Relaxed structures from a DFT study of these cases:
- HfCl4 adsorbed on a full inhibitor layer of butanoic acid (bound by nPrCOOH + NH2* → C4H7O2* + NH3; 4.3 per nm²) on amorphous Si3N4 with 4.3 NH2 and 4.3 NH per nm²
- the reaction N-H* + HfCl4 → N-HfCl3* + HCl at a full inhibitor layer of butanoic acid (bound by nPrCOOH + NH2* → C4H7O2* + NH3; 4.3 per nm²) on amorphous Si3N4 with 4.3 NH2 and 4.3 NH per nm²
- the reaction [C4H7O2]* + HfCl4 → Cl* + [C4H7O2]HfCl3 at a full inhibitor layer of butanoic acid (bound by nPrCOOH + NH2* → C4H7O2* + NH3; 4.3 per nm²) on amorphous Si3N4 with 4.3 NH2 and 4.3 NH per nm²
- HfCl4 adsorbed on a full inhibitor layer of butanoic acid (bound by nPrCOOH + NH2* → C4H7O2* + NH3; 4.3 per nm²), less one molecule per cell, on amorphous Si3N4 with 4.3 NH2 and 4.3 NH per nm²
- the reaction N-H* + HfCl4 → N-HfCl3* + HCl at a full inhibitor layer of butanoic acid (bound by nPrCOOH + NH2* → C4H7O2* + NH3; 4.3 per nm²), less one molecule per cell, on amorphous Si3N4 with 4.3 NH2 and 4.3 NH per nm²
- the reaction [C4H7O2]* + HfCl4 → Cl* + [C4H7O2]HfCl3 at a full inhibitor layer of butanoic acid (bound by nPrCOOH + NH2* → C4H7O2* + NH3; 4.3 per nm²), less one molecule per cell, on amorphous Si3N4 with 4.3 NH2 and 4.3 NH per nm²

They can include metastable forms and reference structures, such as a clean host or a free molecule. Learned potentials proposed many of the starting structures, and made any amorphous part.

A slab (C20H53N41O10Si31), relaxed in r2SCAN+rVV10 with the first 39 atoms held:
155
Lattice="10.7284 0 0 0.5929 10.8538 0 0 0 27.5" pbc="T T F"
H 2.188 4.547 6
H 5.754 2.33 6.18
H 10.494 4.261 6.169
H 3.997 7.335 6.398
H 6.981 8.052 6.417
H 3.483 2.948 6.589
H 6.258 10.457 6.727
H 5.228 4.859 6.786
Si 1.007 4.577 6.898
H 1.956 8.568 7.009
H 10.335 1.802 7.178
N 3.734 6.919 7.282
Si 5.192 1.868 7.478
N 3.711 2.662 7.536
N 8.811 6.255 7.483
H 2.967 10.382 7.474
N 5.474 0.144 7.553
H 8.732 0.884 7.605
H 11.187 8.916 7.608
N 0.959 6.191 7.706
Si 7.428 7.49 7.714
N 8.138 0.096 7.828
Si 4.791 5.75 7.882
Si 2.231 7.385 7.867
N 10.335 8.554 8.019
N 1.193 3.546 8.275
Si 10.277 6.88 8.401
N 3.258 10.443 8.433
Si 10.619 2.415 8.501
N 6.178 6.616 8.522
Si 6.697 0.455 8.707
N 6.376 2.136 8.839
Si 2.889 3.427 8.774
Si 9.291 9.658 8.783
Si 8.696 4.95 8.914
N 7.897 8.588 8.904
N 9.094 3.269 8.985
N 3.942 4.813 9.137
N 2.371 7.853 9.543
Si 2.271 0.8 9.612
N 0.551 1.145 9.558
Si 3.48 9.261 9.635
Si 7.495 3.034 9.832
N 9.802 5.955 9.79
N 7.268 4.739 9.88
N 3.085 2.27 9.997
N 4.978 8.643 10.025
Si 6.636 8.918 10.035
Si 6.415 6.196 10.217
N 7.103 10.532 10.333
N 9.647 10.552 10.3
Si 3.916 5.094 10.828
N 3.426 10.565 10.803
Si 10.539 0.261 10.887
Si 1.952 7.072 11.111
N 7.025 7.589 11.091
N 4.998 6.29 11.23
N 2.284 5.336 11.279
N 7.778 2.472 11.464
Si 10.007 5.756 11.462
Si 8.428 10.341 11.492
Si 3.666 2.463 11.617
N 4.655 3.807 11.636
Si 4.7 7.939 11.634
N 0.971 9.671 11.583
N 11.097 7.055 11.76
N 10.481 4.104 11.855
N 3.031 7.995 12.144
N 4.752 1.269 12.184
Si 4.389 10.708 12.248
N 10.51 1.355 12.264
Si 9.429 2.737 12.276
Si 1.424 4.238 12.342
N 8.96 8.87 12.311
Si 10.632 8.583 12.426
Si 6.449 1.74 12.507
N 8.672 6.002 12.491
Si 7.943 7.513 12.497
N 2.224 2.713 12.569
H 4.931 4.126 12.561
N 5.274 9.276 12.611
Si 2.137 9.367 12.832
N 7.374 0.374 12.878
Si 1.296 1.391 13.208
N 2.947 10.839 13.293
H 8.753 5.521 13.397
H 5.535 9.134 13.579
H 7.885 10.686 13.726
O 6.274 2.816 13.792
O 9.034 2.769 13.884
O 1.235 4.935 13.862
O 7.07 7.599 13.941
N 0.849 8.854 13.861
O 3.405 5.268 14.291
C 2.244 5.34 14.639
H 0.877 8.214 14.639
O 0.876 1.807 14.754
C 5.688 2.439 14.953
C 8.913 3.484 14.995
O 8.8 4.692 15.008
C 7.776 7.661 15.099
O 8.982 7.692 15.118
O 5.329 1.299 15.157
H 3.62 7.773 15.235
H 7.772 1.012 15.481
H 4.876 4.293 15.486
H 9.484 0.694 15.554
H 3.029 0.348 15.687
H 0.889 6.477 15.816
C 5.581 3.575 15.922
H 6.541 4.101 15.922
C 1.52 1.77 15.951
C 1.761 5.831 15.972
H 2.055 10.524 16.017
C 8.659 1.161 16.097
H 6.035 7.064 16.142
C 2.149 0.463 16.327
C 8.919 2.655 16.253
C 6.881 7.739 16.299
C 3.251 7.854 16.262
H 2.393 8.529 16.264
H 6.453 8.753 16.294
H 1.365 4.939 16.467
O 1.512 2.747 16.659
H 9.898 2.834 16.712
H 3.713 5.827 16.833
C 2.846 6.492 16.804
H 8.195 3.111 16.934
H 4.031 8.316 16.869
C 5.161 3.149 17.324
H 8.908 10.258 17.314
C 8.444 0.481 17.442
H 4.075 3.026 17.351
H 5.585 2.164 17.54
C 7.588 7.468 17.617
H 8.523 8.032 17.646
H 7.871 6.412 17.654
C 2.526 0.355 17.797
H 2.492 6.593 17.834
H 7.552 0.869 17.941
H 3.758 10.33 17.917
H 9.291 0.637 18.112
H 3.132 1.219 18.076
H 5.198 5.141 18.195
C 5.601 4.145 18.388
H 6.691 4.236 18.418
H 1.29 10.245 18.452
C 1.324 0.246 18.723
H 0.711 1.148 18.668
H 5.758 7.304 18.78
C 6.712 7.837 18.806
H 6.491 8.908 18.806
H 5.264 3.84 19.38
H 1.633 0.117 19.762
H 7.199 7.596 19.753

A slab (C20H53N41O10Si31), relaxed in r2SCAN+rVV10 with the first 39 atoms held:
155
Lattice="10.7284 0 0 0.5929 10.8538 0 0 0 27.5" pbc="T T F"
H 2.188 4.547 6
H 5.754 2.33 6.18
H 10.494 4.261 6.169
H 3.997 7.335 6.398
H 6.981 8.052 6.417
H 3.483 2.948 6.589
H 6.258 10.457 6.727
H 5.228 4.859 6.786
Si 1.007 4.577 6.898
H 1.956 8.568 7.009
H 10.335 1.802 7.178
N 3.734 6.919 7.282
Si 5.192 1.868 7.478
N 3.711 2.662 7.536
N 8.811 6.255 7.483
H 2.967 10.382 7.474
N 5.474 0.144 7.553
H 8.732 0.884 7.605
H 11.187 8.916 7.608
N 0.959 6.191 7.706
Si 7.428 7.49 7.714
N 8.138 0.096 7.828
Si 4.791 5.75 7.882
Si 2.231 7.385 7.867
N 10.335 8.554 8.019
N 1.193 3.546 8.275
Si 10.277 6.88 8.401
N 3.258 10.443 8.433
Si 10.619 2.415 8.501
N 6.178 6.616 8.522
Si 6.697 0.455 8.707
N 6.376 2.136 8.839
Si 2.889 3.427 8.774
Si 9.291 9.658 8.783
Si 8.696 4.95 8.914
N 7.897 8.588 8.904
N 9.094 3.269 8.985
N 3.942 4.813 9.137
N 2.371 7.853 9.543
Si 2.272 0.801 9.611
N 0.551 1.142 9.553
Si 3.483 9.261 9.635
Si 7.494 3.034 9.83
N 9.801 5.957 9.791
N 7.269 4.74 9.882
N 3.083 2.272 10.002
N 4.98 8.641 10.026
Si 6.638 8.917 10.038
Si 6.415 6.196 10.217
N 7.103 10.533 10.337
N 9.645 10.546 10.302
Si 3.913 5.097 10.827
N 3.435 10.568 10.8
Si 10.537 0.257 10.88
Si 1.953 7.074 11.11
N 7.033 7.585 11.089
N 4.998 6.291 11.231
N 2.282 5.337 11.282
N 7.78 2.47 11.459
Si 10.012 5.758 11.462
Si 8.426 10.341 11.499
Si 3.663 2.462 11.623
N 4.645 3.81 11.638
Si 4.698 7.939 11.636
N 0.972 9.67 11.581
N 10.485 4.104 11.848
N 11.1 7.059 11.762
N 3.031 8.001 12.138
N 4.755 1.275 12.197
N 10.507 1.354 12.25
Si 4.395 10.709 12.246
Si 9.43 2.738 12.26
Si 1.424 4.236 12.346
N 8.958 8.873 12.323
Si 10.631 8.586 12.428
Si 6.454 1.748 12.517
N 8.687 6.01 12.504
Si 7.943 7.514 12.501
N 2.222 2.71 12.58
H 4.939 4.128 12.556
N 5.278 9.276 12.609
Si 2.139 9.368 12.828
N 7.368 0.374 12.884
Si 1.288 1.381 13.199
N 2.952 10.837 13.286
H 8.769 5.525 13.407
H 5.536 9.129 13.576
O 6.302 2.848 13.776
H 7.95 10.72 13.755
O 9.029 2.777 13.864
O 1.226 4.92 13.867
O 7.04 7.574 13.928
N 0.849 8.864 13.861
O 3.342 5.54 14.262
C 2.179 5.499 14.606
O 0.83 1.73 14.746
H 0.868 8.253 14.662
C 5.636 2.627 14.939
C 8.93 3.474 14.986
O 8.831 4.684 15.019
H 5.014 4.61 15.118
C 7.696 7.608 15.114
O 5.189 1.543 15.238
O 8.898 7.716 15.183
H 9.284 0.721 15.279
H 2.722 0.076 15.609
H 7.611 1.024 15.714
C 5.541 3.886 15.748
H 0.617 6.446 15.678
H 2.807 7.871 15.8
C 1.52 1.752 15.92
H 6.553 4.291 15.858
C 1.626 6.068 15.878
H 5.924 6.881 16.018
C 8.642 1.14 16.057
C 8.95 2.624 16.228
C 6.762 7.532 16.285
C 2.035 0.422 16.388
H 6.331 8.536 16.412
H 1.79 10.567 16.358
O 1.631 2.789 16.524
H 1.473 5.208 16.542
C 2.518 7.11 16.537
H 9.955 2.762 16.644
H 8.274 3.091 16.948
H 3.882 3.221 16.923
H 3.452 6.639 16.853
C 4.833 3.731 17.083
H 9.206 10.16 17.208
C 8.827 0.367 17.356
H 4.578 4.73 17.449
H 7.862 6.081 17.406
H 0.926 8.303 17.402
C 7.448 7.081 17.566
C 2.719 0.463 17.747
H 9.853 0.453 17.722
H 3.477 1.247 17.729
C 1.825 7.768 17.723
H 5.96 2.015 17.78
H 8.303 7.733 17.763
H 3.855 10.375 17.877
H 8.167 0.74 18.144
C 5.657 3.002 18.135
H 2.479 8.482 18.224
H 6.56 3.566 18.387
H 1.514 7.024 18.46
H 5.637 6.429 18.573
H 1.218 1.608 18.811
C 6.493 7.084 18.751
C 1.77 0.673 18.919
H 6.105 8.088 18.941
H 1.639 10.711 18.991
H 5.089 2.866 19.058
H 6.988 6.741 19.661
H 2.317 0.715 19.862

A slab (C20Cl4H53HfN41O10Si31), relaxed in r2SCAN+rVV10 with the first 39 atoms held:
160
Lattice="10.7284 0 0 0.5929 10.8538 0 0 0 30" pbc="T T F"
H 2.188 4.547 6
H 5.754 2.33 6.18
H 10.494 4.261 6.169
H 3.997 7.335 6.398
H 6.981 8.052 6.417
H 3.483 2.948 6.589
H 6.258 10.457 6.727
H 5.228 4.859 6.786
Si 1.007 4.577 6.898
H 1.956 8.568 7.009
H 10.335 1.802 7.178
N 3.734 6.919 7.282
Si 5.192 1.868 7.478
N 3.711 2.662 7.536
N 8.811 6.255 7.483
H 2.967 10.382 7.474
N 5.474 0.144 7.553
H 8.732 0.884 7.606
H 11.187 8.916 7.608
N 0.959 6.191 7.706
Si 7.428 7.49 7.714
N 8.138 0.096 7.828
Si 4.791 5.75 7.882
Si 2.231 7.385 7.867
N 10.335 8.554 8.019
N 1.193 3.546 8.275
Si 10.277 6.88 8.401
N 3.258 10.443 8.433
Si 10.619 2.415 8.501
N 6.178 6.616 8.522
Si 6.697 0.455 8.707
N 6.376 2.136 8.839
Si 2.889 3.427 8.774
Si 9.291 9.658 8.783
Si 8.696 4.95 8.914
N 7.897 8.588 8.904
N 9.094 3.269 8.985
N 3.942 4.813 9.137
N 2.371 7.853 9.543
N 0.562 1.143 9.535
Si 2.28 0.801 9.609
Si 3.483 9.261 9.632
Si 7.498 3.032 9.821
N 9.816 5.948 9.798
N 7.265 4.739 9.876
N 3.088 2.271 9.999
N 4.977 8.634 10.022
Si 6.634 8.919 10.035
Si 6.413 6.195 10.221
N 7.095 10.536 10.327
N 9.64 10.576 10.281
Si 3.906 5.101 10.826
N 3.456 10.57 10.797
Si 10.544 0.258 10.851
Si 1.948 7.089 11.131
N 7.008 7.593 11.102
N 4.993 6.289 11.241
N 2.29 5.347 11.344
N 7.798 2.457 11.434
Si 10.013 5.762 11.479
N 0.996 9.651 11.49
Si 8.425 10.362 11.475
Si 3.674 2.455 11.616
N 4.643 3.808 11.608
Si 4.704 7.945 11.636
N 11.1 7.064 11.805
N 10.498 4.123 11.939
N 4.772 1.278 12.196
N 10.523 1.351 12.219
N 3.032 8.007 12.161
N 8.958 8.884 12.247
Si 4.414 10.713 12.248
Si 9.431 2.718 12.277
Si 1.445 4.226 12.402
Si 10.626 8.627 12.399
Si 6.47 1.755 12.491
H 5.076 4.087 12.479
N 8.642 5.993 12.464
Si 7.956 7.527 12.492
N 2.236 2.7 12.572
N 5.291 9.276 12.612
Si 2.136 9.419 12.791
N 7.37 0.378 12.871
Si 1.3 1.377 13.195
N 2.972 10.849 13.276
H 8.76 5.525 13.374
O 6.298 2.957 13.65
H 5.573 9.139 13.574
H 7.937 10.719 13.738
N 0.803 9.048 13.804
O 8.955 2.683 13.861
O 1.425 4.827 13.968
O 7.189 7.679 14.008
H 1.774 7.1 14.536
H 0.702 8.697 14.738
O 9.274 7.658 14.812
C 5.762 2.741 14.877
O 8.915 4.641 14.94
C 8.849 3.426 14.961
C 8.085 7.749 15.03
Cl 0.724 1.715 15.11
H 4.693 4.499 15.192
C 1.826 5.149 15.169
O 5.494 1.634 15.268
H 6.423 4.689 15.346
H 3.919 8.159 15.366
H 7.635 0.899 15.468
C 1.615 6.578 15.479
C 5.59 4.035 15.621
H 0.531 6.637 15.667
H 9.303 0.634 15.93
H 4.361 6.541 15.913
O 2.284 4.304 15.953
C 8.387 1.154 16.213
C 8.616 2.66 16.231
C 3.858 7.464 16.211
C 7.501 7.956 16.388
H 7.085 8.975 16.419
H 6.643 7.289 16.497
C 2.412 7.204 16.608
H 7.788 3.164 16.732
O 3.014 1.926 16.814
H 9.467 2.905 16.876
H 1.931 8.15 16.874
H 4.42 7.894 17.041
H 4.044 10.299 17
C 5.463 3.877 17.134
H 5.043 0.133 17.152
H 9.388 8.403 17.304
H 5.802 2.88 17.419
H 4.412 3.908 17.412
H 8.945 6.72 17.351
H 2.362 6.584 17.503
C 8.545 7.728 17.476
C 7.921 0.682 17.584
H 7.232 5.036 17.648
H 8.39 10.453 17.607
C 4.697 10.837 17.697
C 3.512 1.342 17.847
Cl 10.771 4.849 17.845
H 5.702 5.911 17.825
H 6.962 1.132 17.853
C 6.184 4.939 17.944
Hf 1.986 3.398 17.954
H 8.64 0.948 18.359
Cl 0.469 1.746 18.742
H 5.495 9.188 18.789
O 3.44 1.963 18.941
C 8.02 7.907 18.892
H 6.15 4.695 19.006
H 2.997 9.027 18.991
C 4.895 10.077 18.999
H 7.154 7.272 19.086
H 7.726 8.94 19.089
Cl 2.994 4.888 19.481
H 8.792 7.64 19.614
C 3.584 9.666 19.657
H 5.484 10.691 19.687
H 2.977 10.537 19.905
H 3.766 9.106 20.574

A slab (C16ClH46N41O8Si31), relaxed in r2SCAN+rVV10 with the first 39 atoms held:
143
Lattice="10.7284 0 0 0.5929 10.8538 0 0 0 30" pbc="T T F"
H 2.188 4.547 6
H 5.754 2.33 6.18
H 10.494 4.261 6.169
H 3.997 7.335 6.398
H 6.981 8.052 6.417
H 3.483 2.948 6.589
H 6.258 10.457 6.727
H 5.228 4.859 6.786
Si 1.007 4.577 6.898
H 1.956 8.568 7.009
H 10.335 1.802 7.178
N 3.734 6.919 7.282
Si 5.192 1.868 7.478
N 3.711 2.662 7.536
N 8.811 6.255 7.483
H 2.967 10.382 7.474
N 5.474 0.144 7.553
H 8.732 0.884 7.606
H 11.187 8.916 7.608
N 0.959 6.191 7.706
Si 7.428 7.49 7.714
N 8.138 0.096 7.828
Si 4.791 5.75 7.882
Si 2.231 7.385 7.867
N 10.335 8.554 8.019
N 1.193 3.546 8.275
Si 10.277 6.88 8.401
N 3.258 10.443 8.433
Si 10.619 2.415 8.501
N 6.178 6.616 8.522
Si 6.697 0.455 8.707
N 6.376 2.136 8.839
Si 2.889 3.427 8.774
Si 9.291 9.658 8.783
Si 8.696 4.95 8.914
N 7.897 8.588 8.904
N 9.094 3.269 8.985
N 3.942 4.813 9.137
N 2.371 7.853 9.543
Si 2.269 0.799 9.612
N 0.549 1.151 9.569
Si 3.476 9.262 9.638
Si 7.492 3.036 9.836
N 9.806 5.95 9.79
N 7.267 4.741 9.88
N 3.087 2.268 9.992
N 4.975 8.646 10.027
Si 6.632 8.92 10.031
Si 6.413 6.197 10.216
N 7.108 10.532 10.331
N 9.652 10.555 10.301
Si 3.92 5.091 10.828
N 3.419 10.566 10.805
Si 10.54 0.264 10.898
Si 1.955 7.073 11.109
N 7.018 7.593 11.087
N 4.997 6.29 11.229
N 2.285 5.335 11.272
N 7.77 2.485 11.479
Si 10.01 5.755 11.464
Si 8.435 10.331 11.487
Si 3.675 2.458 11.603
N 4.659 3.806 11.641
Si 4.701 7.939 11.637
N 0.97 9.672 11.591
N 11.1 7.053 11.757
N 10.485 4.108 11.882
N 3.03 7.994 12.146
N 4.753 1.257 12.152
Si 4.385 10.702 12.25
N 10.51 1.359 12.287
Si 9.421 2.741 12.294
Si 1.435 4.241 12.34
N 8.96 8.861 12.304
Si 10.631 8.578 12.426
Si 6.446 1.715 12.504
N 8.672 6.005 12.481
Si 7.937 7.513 12.492
N 2.231 2.714 12.557
H 4.9 4.124 12.577
N 5.275 9.274 12.613
Si 2.133 9.363 12.845
N 7.395 0.367 12.871
Si 1.318 1.393 13.213
N 2.948 10.831 13.301
H 8.663 5.485 13.365
H 5.522 9.143 13.586
H 7.879 10.679 13.715
O 6.204 2.697 13.862
O 9.014 2.79 13.901
O 1.304 4.952 13.868
O 7.057 7.581 13.927
N 0.838 8.844 13.861
O 3.493 5.296 14.227
C 2.342 5.349 14.61
H 0.853 8.227 14.656
C 5.583 2.136 14.927
O 5.358 0.947 14.994
C 8.671 3.479 14.982
O 8.394 4.659 14.97
C 7.738 7.576 15.1
O 8.944 7.64 15.149
H 3.553 7.918 15.136
Cl 0.988 1.872 15.196
H 9.207 0.79 15.327
H 4.345 3.67 15.619
H 7.551 0.891 15.882
H 0.97 6.35 15.892
C 5.222 3.125 15.99
C 1.913 5.8 15.981
H 5.991 6.851 16.03
C 8.578 1.152 16.14
H 6.012 3.881 16.051
C 3.225 7.974 16.179
H 2.324 8.59 16.224
C 8.712 2.668 16.255
C 6.815 7.527 16.278
H 6.364 8.526 16.359
H 1.65 4.875 16.512
H 9.686 2.911 16.698
H 3.909 6.005 16.721
C 2.978 6.579 16.741
H 3.998 8.495 16.744
H 7.97 3.094 16.935
H 4.108 1.761 17.206
C 4.938 2.461 17.329
H 9.439 10.226 17.342
C 8.962 0.453 17.437
H 7.903 6.128 17.468
H 5.803 1.855 17.619
C 7.495 7.137 17.579
H 10.006 0.654 17.693
H 2.676 6.653 17.789
H 8.35 7.796 17.751
H 3.741 4.066 18.164
H 8.343 0.788 18.274
C 4.625 3.476 18.418
H 5.456 4.172 18.559
H 5.655 6.569 18.582
C 6.527 7.205 18.752
H 6.163 8.225 18.901
H 4.435 2.986 19.374
H 7 6.881 19.681

A molecule (C4Cl3H7HfO2), relaxed in r2SCAN+rVV10:
17
C4Cl3H7HfO2
C 0.378 -2.147 0.768
C -1.013 -1.601 0.475
C -1.146 -0.126 0.84
C -0.32 0.777 -0.006
O 0.077 1.919 0.436
O 0.01 0.485 -1.196
H 0.627 -2.04 1.826
H 0.445 -3.205 0.516
H 1.14 -1.623 0.187
H -1.761 -2.16 1.04
H -1.252 -1.729 -0.583
H -2.18 0.218 0.71
H -0.891 0.07 1.884
Hf 1.097 2.379 -1.373
Cl 1.723 4.421 -0.442
Cl 3.121 1.346 -1.805
Cl -0.056 3.012 -3.277

A slab (C16Cl4H48HfN42O8Si31), relaxed in r2SCAN+rVV10 with the first 39 atoms held:
150
Lattice="10.7284 0 0 0.5929 10.8538 0 0 0 27.5" pbc="T T F"
H 2.188 4.547 6
H 5.754 2.33 6.18
H 10.494 4.261 6.169
H 3.997 7.335 6.398
H 6.981 8.052 6.417
H 3.483 2.948 6.589
H 6.258 10.457 6.727
H 5.228 4.859 6.786
Si 1.007 4.577 6.898
H 1.956 8.568 7.009
H 10.335 1.802 7.178
N 3.734 6.919 7.282
Si 5.192 1.868 7.478
N 3.711 2.662 7.536
N 8.811 6.255 7.483
H 2.967 10.382 7.474
N 5.474 0.144 7.553
H 8.732 0.884 7.605
H 11.187 8.916 7.608
N 0.959 6.191 7.706
Si 7.428 7.49 7.714
N 8.138 0.096 7.828
Si 4.791 5.75 7.882
Si 2.231 7.385 7.867
N 10.335 8.554 8.019
N 1.193 3.546 8.275
Si 10.277 6.88 8.401
N 3.258 10.443 8.433
Si 10.619 2.415 8.501
N 6.178 6.616 8.522
Si 6.697 0.455 8.707
N 6.376 2.136 8.839
Si 2.889 3.427 8.774
Si 9.291 9.658 8.783
Si 8.696 4.95 8.914
N 7.897 8.588 8.904
N 9.094 3.269 8.985
N 3.942 4.813 9.137
N 2.371 7.853 9.543
Si 2.264 0.796 9.614
N 0.546 1.146 9.566
Si 3.479 9.26 9.636
Si 7.49 3.033 9.841
N 9.801 5.962 9.785
N 7.271 4.742 9.884
N 3.082 2.267 9.994
N 4.978 8.645 10.024
Si 6.636 8.921 10.036
Si 6.42 6.199 10.216
N 7.11 10.53 10.338
N 9.651 10.537 10.3
Si 3.932 5.088 10.829
N 3.411 10.56 10.811
Si 10.526 0.269 10.895
Si 1.965 7.068 11.105
N 7.018 7.595 11.101
N 5.006 6.287 11.23
N 2.302 5.338 11.271
Si 10.031 5.751 11.449
N 7.751 2.468 11.471
Si 8.439 10.318 11.495
Si 3.675 2.454 11.606
N 4.659 3.8 11.649
Si 4.714 7.937 11.636
N 0.962 9.685 11.61
N 10.523 4.105 11.797
N 11.112 7.054 11.752
N 3.039 7.994 12.137
N 4.752 1.253 12.151
N 10.481 1.368 12.274
Si 9.407 2.789 12.306
Si 1.438 4.235 12.313
N 8.971 8.844 12.315
Si 4.383 10.705 12.254
Si 10.641 8.57 12.435
Si 6.448 1.7 12.505
N 8.703 6.002 12.488
Si 7.945 7.497 12.507
N 2.228 2.702 12.564
H 4.888 4.118 12.589
N 5.264 9.279 12.615
Si 2.143 9.357 12.83
N 7.41 0.358 12.878
Si 1.284 1.386 13.161
H 8.574 5.3 13.217
N 2.932 10.844 13.308
H 5.596 9.163 13.562
H 7.926 10.696 13.743
O 6.217 2.62 13.906
N 8.984 3.33 13.865
O 1.289 4.916 13.858
O 7.045 7.595 13.925
N 0.873 8.813 13.873
O 3.488 5.224 14.185
H 8.314 2.843 14.44
H 9.751 3.67 14.432
C 2.346 5.302 14.588
H 0.922 8.128 14.614
O 0.817 1.877 14.712
O 5.354 0.833 14.976
C 5.597 2.02 14.961
C 7.707 7.771 15.103
O 8.912 7.753 15.165
H 4.531 3.699 15.605
H 1.47 10.271 15.744
H 2.434 0.163 15.835
C 0.836 1.483 15.949
H 1.01 6.346 15.874
H 6.015 8.716 15.946
C 5.239 2.985 16.047
C 1.949 5.789 15.952
H 3.252 7.489 16.115
C 1.445 0.174 16.306
H 6.13 3.58 16.282
C 6.77 7.981 16.253
H 6.22 7.04 16.39
H 1.675 4.891 16.525
Cl 8.303 1.234 16.658
H 3.958 5.988 16.668
C 3.033 6.571 16.676
O 0.353 2.25 16.798
Cl 9.227 4.966 16.915
H 3.908 1.589 16.978
C 4.67 2.311 17.286
H 7.995 9.348 17.354
C 7.458 8.413 17.538
H 5.461 1.732 17.768
H 3.204 3.813 17.829
H 8.21 7.668 17.811
H 11.092 9.401 17.773
C 2.107 10.701 17.794
H 2.871 9.927 17.914
Hf 9.407 2.905 17.978
C 2.626 6.9 18.105
H 1.699 7.477 18.13
C 4.074 3.312 18.263
H 1.868 0.72 18.351
H 5.694 9.334 18.403
C 0.798 10.195 18.387
H 10.178 0.126 18.457
H 4.802 4.078 18.54
H 3.397 7.479 18.616
H 2.458 5.987 18.681
C 6.456 8.595 18.669
H 5.949 7.655 18.9
H 3.744 2.823 19.181
Cl 7.566 3.069 19.423
H 0.953 9.807 19.394
H 6.946 8.941 19.58
Cl 0.273 3.007 19.705

A slab (C16Cl4H48HfN42O8Si31), relaxed in r2SCAN+rVV10 with the first 39 atoms held:
150
Lattice="10.7284 0 0 0.5929 10.8538 0 0 0 27.5" pbc="T T F"
H 2.188 4.547 6
H 5.754 2.33 6.18
H 10.494 4.261 6.169
H 3.997 7.335 6.398
H 6.981 8.052 6.417
H 3.483 2.948 6.589
H 6.258 10.457 6.727
H 5.228 4.859 6.786
Si 1.007 4.577 6.898
H 1.956 8.568 7.009
H 10.335 1.802 7.178
N 3.734 6.919 7.282
Si 5.192 1.868 7.478
N 3.711 2.662 7.536
N 8.811 6.255 7.483
H 2.967 10.382 7.474
N 5.474 0.144 7.553
H 8.732 0.884 7.605
H 11.187 8.916 7.608
N 0.959 6.191 7.706
Si 7.428 7.49 7.714
N 8.138 0.096 7.828
Si 4.791 5.75 7.882
Si 2.231 7.385 7.867
N 10.335 8.554 8.019
N 1.193 3.546 8.275
Si 10.277 6.88 8.401
N 3.258 10.443 8.433
Si 10.619 2.415 8.501
N 6.178 6.616 8.522
Si 6.697 0.455 8.707
N 6.376 2.136 8.839
Si 2.889 3.427 8.774
Si 9.291 9.658 8.783
Si 8.696 4.95 8.914
N 7.897 8.588 8.904
N 9.094 3.269 8.985
N 3.942 4.813 9.137
N 2.371 7.853 9.543
Si 2.266 0.797 9.615
N 0.547 1.148 9.568
Si 3.477 9.261 9.638
Si 7.493 3.032 9.836
N 9.804 5.958 9.782
N 7.268 4.74 9.879
N 3.089 2.263 9.992
N 4.975 8.645 10.026
Si 6.634 8.922 10.034
Si 6.419 6.196 10.217
N 7.105 10.533 10.339
N 9.647 10.546 10.3
Si 3.932 5.083 10.828
N 3.415 10.563 10.814
Si 10.526 0.27 10.895
Si 1.962 7.065 11.104
N 7.01 7.598 11.102
N 5.004 6.284 11.233
N 2.302 5.336 11.271
Si 10.027 5.745 11.445
N 7.762 2.461 11.463
Si 8.434 10.332 11.495
Si 3.671 2.449 11.609
N 4.664 3.79 11.634
Si 4.708 7.935 11.634
N 0.964 9.682 11.6
N 10.525 4.105 11.81
N 11.106 7.049 11.753
N 3.033 7.991 12.14
N 4.743 1.252 12.19
N 10.479 1.362 12.279
Si 9.41 2.786 12.315
Si 1.442 4.232 12.315
N 8.967 8.853 12.304
Si 4.374 10.7 12.265
N 8.668 5.979 12.447
Si 10.636 8.571 12.42
Si 6.444 1.718 12.49
Si 7.951 7.495 12.495
N 2.223 2.694 12.555
H 4.895 4.105 12.574
N 5.26 9.272 12.624
Si 2.133 9.355 12.836
N 7.394 0.371 12.886
Si 1.282 1.386 13.17
H 8.617 5.339 13.238
N 2.922 10.837 13.32
H 5.578 9.137 13.575
H 7.858 10.688 13.731
O 6.254 2.744 13.818
N 9.007 3.317 13.886
O 1.327 4.924 13.858
N 0.85 8.822 13.866
O 7.142 7.663 13.973
O 3.545 5.092 14.148
H 8.298 2.877 14.446
H 9.772 3.63 14.47
C 2.417 5.255 14.565
H 0.889 8.13 14.599
O 0.824 1.922 14.696
H 3.852 7.618 14.813
C 5.806 2.261 15
O 9.135 7.478 14.983
C 7.972 7.802 15.043
O 5.571 1.083 15.167
H 9.542 9.975 15.472
H 3.205 0.161 15.793
H 6.319 4.163 15.786
H 4.641 3.72 15.934
C 2.084 5.787 15.928
H 1.161 6.373 15.872
C 3.586 7.828 15.852
H 2.748 8.529 15.857
H 6.537 9.104 15.915
H 1.536 10.416 15.917
C 0.631 1.649 15.951
C 5.66 3.328 16.042
H 7.657 0.194 16.057
C 7.329 8.425 16.247
H 4.43 8.331 16.324
C 9.004 10.317 16.361
H 1.825 4.904 16.524
C 1.195 0.417 16.551
O 10.755 2.5 16.623
H 4.109 5.89 16.617
C 3.232 6.54 16.584
C 2.734 0.553 16.694
H 3.01 1.61 16.752
H 6.841 7.617 16.806
H 9.713 10.832 17.008
Cl 9.111 4.97 17.117
C 8.356 9.156 17.107
H 9.116 8.442 17.431
H 0.732 0.287 17.53
H 6.919 2.43 17.531
C 5.905 2.833 17.462
H 2.958 6.75 17.622
H 5.233 1.998 17.675
C 3.827 10.698 17.944
H 7.857 9.528 18.006
H 3.47 9.667 17.987
H 4.918 10.677 17.96
H 6.395 4.775 18.293
Hf 10.297 3.491 18.52
C 5.715 3.941 18.486
H 4.694 4.326 18.463
H 2.89 0.356 18.844
Cl 1.922 3.454 18.763
Cl 9.166 1.57 19.21
H 5.912 3.582 19.496
Cl 9.956 4.739 20.463
